Relaxed surfaces of CaCdTe2 (I-42d)

Miller indices refer to the conventional cell with roughly a = 6.8 Å, c = 13.3 Å. A slab's termination, or an adsorbate's site, needn't be the most stable one. Unless it was free, the lattice is the bulk crystal's, which may come from another functional.

A (100) slab (8 Ca, 8 Cd and 16 Te atoms), relaxed in r2SCAN+rVV10 with the first 16 atoms held:
32
Lattice="6.9189 0 0 0 13.0208 0 0 0 30.4062" pbc="T T F"
Te 5.189 1.628 12.518
Te 1.548 4.883 12.699
Te 1.911 11.393 12.699
Te 5.189 8.138 12.881
Ca 0 0 14.429
Ca 3.459 3.255 14.429
Cd 0 6.51 14.429
Cd 3.459 9.766 14.429
Te 1.73 8.138 15.977
Te 5.371 4.883 16.159
Te 5.008 11.393 16.159
Te 1.73 1.628 16.34
Cd 3.459 0 17.888
Cd 0 3.255 17.888
Ca 3.459 6.51 17.888
Ca 0 9.766 17.888
Te 5.71 4.681 8.946
Te 2.152 1.591 9.056
Te 5.153 11.573 9.184
Ca 5.748 1.551 9.262
Cd 1.154 3.878 10.111
Cd 3.401 12.909 10.921
Ca 6.786 9.92 10.981
Ca 5.164 5.085 11.804
Te 5.153 1.659 19.508
Te 1.552 4.816 19.685
Te 1.719 11.689 19.701
Te 5.113 8.224 19.76
Ca 2.08 1.813 20.039
Cd 0.352 6.997 21.096
Cd 2.917 9.544 21.065
Te 1.772 8.147 23.059

A (110) slab (6 Ca, 6 Cd and 12 Te atoms), relaxed in r2SCAN+rVV10:
24
Lattice="8.1438 0 0 -2.2655 7.8223 0 0 0 27.5076" pbc="T T F"
Te 3.084 6.967 7.403
Te 0.039 2.866 7.519
Ca 2.815 4.025 7.949
Cd 7.725 0.236 8.254
Cd -0.988 3.832 9.936
Te -1.001 6.691 10.015
Ca 1.84 7.789 10.035
Te 4.445 2.983 10.263
Te 0.348 2.98 12.321
Cd 3.037 3.864 12.574
Te 3.105 6.704 12.61
Ca -2.176 7.772 12.621
Te 4.237 2.793 14.897
Ca -1.043 3.861 14.886
Cd 1.904 7.775 14.934
Te -0.785 6.891 15.187
Te 3.312 6.894 17.244
Te 0.132 2.78 17.493
Ca 2.973 3.878 17.473
Cd -2.12 7.743 17.572
Cd 6.593 4.147 19.253
Ca 3.948 0.113 19.559
Te -1.094 6.777 19.989
Te 4.217 3.056 20.105

A (102) slab (10 Ca, 10 Cd and 20 Te atoms), relaxed in r2SCAN+rVV10:
40
Lattice="6.9189 0 0 0 19.0007 0 0 0 24.7515" pbc="T T F"
Te 5.161 2.505 7.441
Te 5.007 16.56 7.384
Te 5.313 7.095 7.474
Te 5.069 11.635 7.536
Ca 6.692 14.135 7.865
Ca 6.651 18.979 8.007
Cd 6.473 4.751 8.328
Cd 6.514 9.42 8.323
Cd 3.606 11.814 9.916
Te 2.004 14.161 9.915
Cd 3.703 16.468 9.863
Ca 3.583 2.294 10.005
Ca 3.552 7.078 9.956
Te 1.807 9.573 9.992
Te 1.688 4.68 10.109
Te 1.934 18.723 10.063
Te 5.274 16.471 12.245
Ca 0.099 13.95 12.283
Cd 0.152 18.686 12.27
Te 5.529 2.086 12.376
Te 5.066 11.587 12.376
Cd 0.152 4.488 12.482
Te 5.274 6.703 12.506
Ca 0.099 9.223 12.468
Te 1.688 18.494 14.643
Ca 3.583 1.879 14.747
Te 1.934 4.451 14.688
Te 2.004 9.012 14.836
Cd 3.606 11.36 14.835
Te 1.807 13.601 14.76
Ca 3.552 16.095 14.795
Cd 3.703 6.706 14.889
Cd 6.514 13.754 16.429
Cd 6.473 18.422 16.423
Ca 6.651 4.195 16.744
Ca 6.692 9.038 16.887
Te 5.069 11.538 17.215
Te 5.161 1.668 17.31
Te 5.313 16.079 17.277
Te 5.007 6.613 17.367

A (103) slab (12 Ca, 12 Cd and 24 Te atoms), relaxed in r2SCAN+rVV10 with the first 18 atoms held:
48
Lattice="12.7304 0 0 3.7604 13.3171 0 0 0 26.0502" pbc="T T F"
Ca 9.695 4.452 11.187
Ca 11.575 11.111 11.187
Te 12.457 5.658 11.646
Te 14.337 12.317 11.646
Ca 1.449 3.186 12.106
Ca 3.329 9.844 12.106
Te 4.31 4.175 12.469
Te 6.19 10.834 12.469
Cd 5.934 1.919 13.025
Cd 7.814 8.578 13.025
Te 8.598 2.776 13.485
Te 10.478 9.434 13.485
Cd 10.419 0.653 13.944
Cd 12.299 7.311 13.944
Te 12.984 1.726 14.5
Te 14.864 8.384 14.5
Ca 4.054 6.045 14.863
Ca 5.934 12.703 14.863
Te 7.356 11.418 7.69
Te 4.907 4.028 7.872
Ca 3.956 1.153 8.105
Te 9.512 2.768 8.738
Te 11.448 9.367 8.743
Ca 8.479 8.913 8.921
Te 3.231 8.164 9.594
Te 1.314 1.302 9.744
Cd 11.253 1.021 9.835
Cd 13.273 7.679 9.855
Ca 6.713 3.086 10.018
Cd 4.628 5.818 10.002
Cd 6.72 12.299 10.22
Te 5.732 0.223 10.717
Te 7.486 6.635 10.793
Te 4.956 0.464 15.204
Te 6.899 7.244 15.381
Cd 13.309 4.061 16.036
Ca 8.633 4.698 15.974
Te 13.36 12.197 16.09
Cd 15.6 10.552 16.171
Ca 11.734 9.452 16.29
Te 11.424 6.096 16.354
Cd 4.913 2.781 16.804
Cd 7.427 9.553 16.915
Te 2.948 4.619 17.294
Te 5.191 11.19 17.389
Ca 10.79 13.255 17.395
Te 7.347 2.913 18.072
Te 9.667 10.455 18.206
